Relaxed structures from a DFT study of gaseous SiMe2(tBu); name: (tert-butyl)dimethylsilicon

They can include metastable forms and fragments. An ion may have rearranged or come apart. Learned potentials proposed many of the starting structures.

The neutral form of SiMe2(tBu) (6 C, 15 H and 1 Si atoms, doublet), relaxed in ωB97X-D3(BJ):
22
pbc="F F F"
Si -0.426 -1.008 -0.574
C -2.251 -0.597 -0.785
H -2.666 -0.183 0.151
H -2.419 0.138 -1.587
H -2.825 -1.504 -1.032
C -0.242 -2.323 0.761
H -0.655 -1.962 1.719
H 0.811 -2.599 0.926
H -0.791 -3.236 0.483
C 2.074 0.195 -0.035
C 0.583 0.554 -0.139
C 0.386 1.617 -1.231
C 0.095 1.109 1.211
H 2.258 -0.561 0.745
H 2.67 1.089 0.222
H 2.46 -0.204 -0.987
H -0.67 1.918 -1.32
H 0.971 2.525 -0.997
H 0.715 1.25 -2.217
H 0.236 0.381 2.027
H 0.66 2.02 1.479
H -0.973 1.38 1.18

The cation of SiMe2(tBu) (6 C, 15 H and 1 Si atoms, charge +1, singlet), relaxed in ωB97X-D3(BJ):
22
pbc="F F F"
Si -0.614 -0.807 -0.076
C -2.271 -0.606 -0.823
H -2.735 0.336 -0.483
H -2.163 -0.518 -1.92
H -2.942 -1.447 -0.598
C -0.234 -2.38 0.772
H -1.05 -2.647 1.465
H 0.724 -2.366 1.31
H -0.198 -3.182 0.011
C 2.043 0.155 -0.092
C 0.572 0.602 -0.07
C 0.277 1.623 -1.182
C 0.219 1.21 1.326
H 2.275 -0.568 0.706
H 2.69 1.033 0.063
H 2.319 -0.295 -1.058
H -0.77 1.963 -1.173
H 0.912 2.512 -1.036
H 0.501 1.216 -2.18
H 0.427 0.517 2.159
H 0.849 2.1 1.482
H -0.831 1.546 1.396

The anion of SiMe2(tBu) (6 C, 15 H and 1 Si atoms, charge -1, singlet), relaxed in ωB97X-D3(BJ):
22
pbc="F F F"
Si -0.329 -1.135 -0.84
C -2.192 -0.575 -0.717
H -2.481 -0.187 0.28
H -2.442 0.194 -1.47
H -2.836 -1.448 -0.93
C -0.298 -2.224 0.776
H -0.78 -1.742 1.65
H 0.732 -2.502 1.062
H -0.838 -3.169 0.58
C 2.083 0.191 -0.062
C 0.587 0.503 -0.185
C 0.401 1.602 -1.238
C 0.079 1.022 1.164
H 2.269 -0.59 0.695
H 2.666 1.09 0.235
H 2.486 -0.18 -1.02
H -0.659 1.892 -1.334
H 0.976 2.518 -0.981
H 0.737 1.254 -2.231
H 0.227 0.279 1.965
H 0.611 1.948 1.471
H -0.998 1.259 1.129

The neutral form of SiMe(tBu) (5 C, 12 H and 1 Si atoms, singlet), relaxed in ωB97X-D3(BJ):
18
pbc="F F F"
Si 0.219 0.091 -1.728
C -0.125 1.945 -1.55
H -0.388 2.417 -2.508
H 0.828 2.4 -1.212
H -0.883 2.207 -0.795
C 0.723 0.467 1.141
C 0.13 -0.483 0.096
C 0.78 -1.869 0.214
C -1.395 -0.619 0.291
H 0.597 0.055 2.159
H 1.804 0.618 0.983
H 0.24 1.457 1.125
H 0.611 -2.302 1.216
H 1.87 -1.818 0.051
H 0.371 -2.572 -0.532
H -1.616 -1.156 1.23
H -1.895 0.362 0.34
H -1.871 -1.199 -0.523

The cation of SiMe(tBu) (5 C, 12 H and 1 Si atoms, charge +1, doublet), relaxed in ωB97X-D3(BJ):
18
pbc="F F F"
Si -0.062 0.581 -1.342
C 1.573 1.415 -1.541
H 1.401 2.501 -1.434
H 2.007 1.237 -2.536
H 2.276 1.088 -0.758
C -0.081 0.542 1.522
C -0.551 -0.181 0.26
C 0.428 -1.33 -0.188
C -1.999 -0.667 0.338
H -0.091 -0.166 2.368
H 0.942 0.939 1.432
H -0.757 1.372 1.772
H -0.02 -2.313 0.017
H 1.417 -1.249 0.282
H 0.622 -1.388 -1.304
H -2.1 -1.381 1.172
H -2.683 0.173 0.525
H -2.321 -1.174 -0.585

The anion of SiMe(tBu) (5 C, 12 H and 1 Si atoms, charge -1, doublet), relaxed in ωB97X-D3(BJ):
18
pbc="F F F"
Si -1.5 0.995 0.355
C -0.777 1.054 2.174
H -0.639 0.05 2.618
H 0.195 1.58 2.233
H -1.482 1.603 2.824
C -0.435 -0.217 -1.992
C -0.077 -0.091 -0.507
C 1.295 0.582 -0.386
C -0.001 -1.496 0.101
H 0.314 -0.822 -2.548
H -0.492 0.777 -2.468
H -1.422 -0.694 -2.119
H 1.272 1.605 -0.8
H 2.081 0.013 -0.932
H 1.616 0.66 0.666
H 0.274 -1.461 1.168
H 0.755 -2.128 -0.416
H -0.975 -2.01 0.03
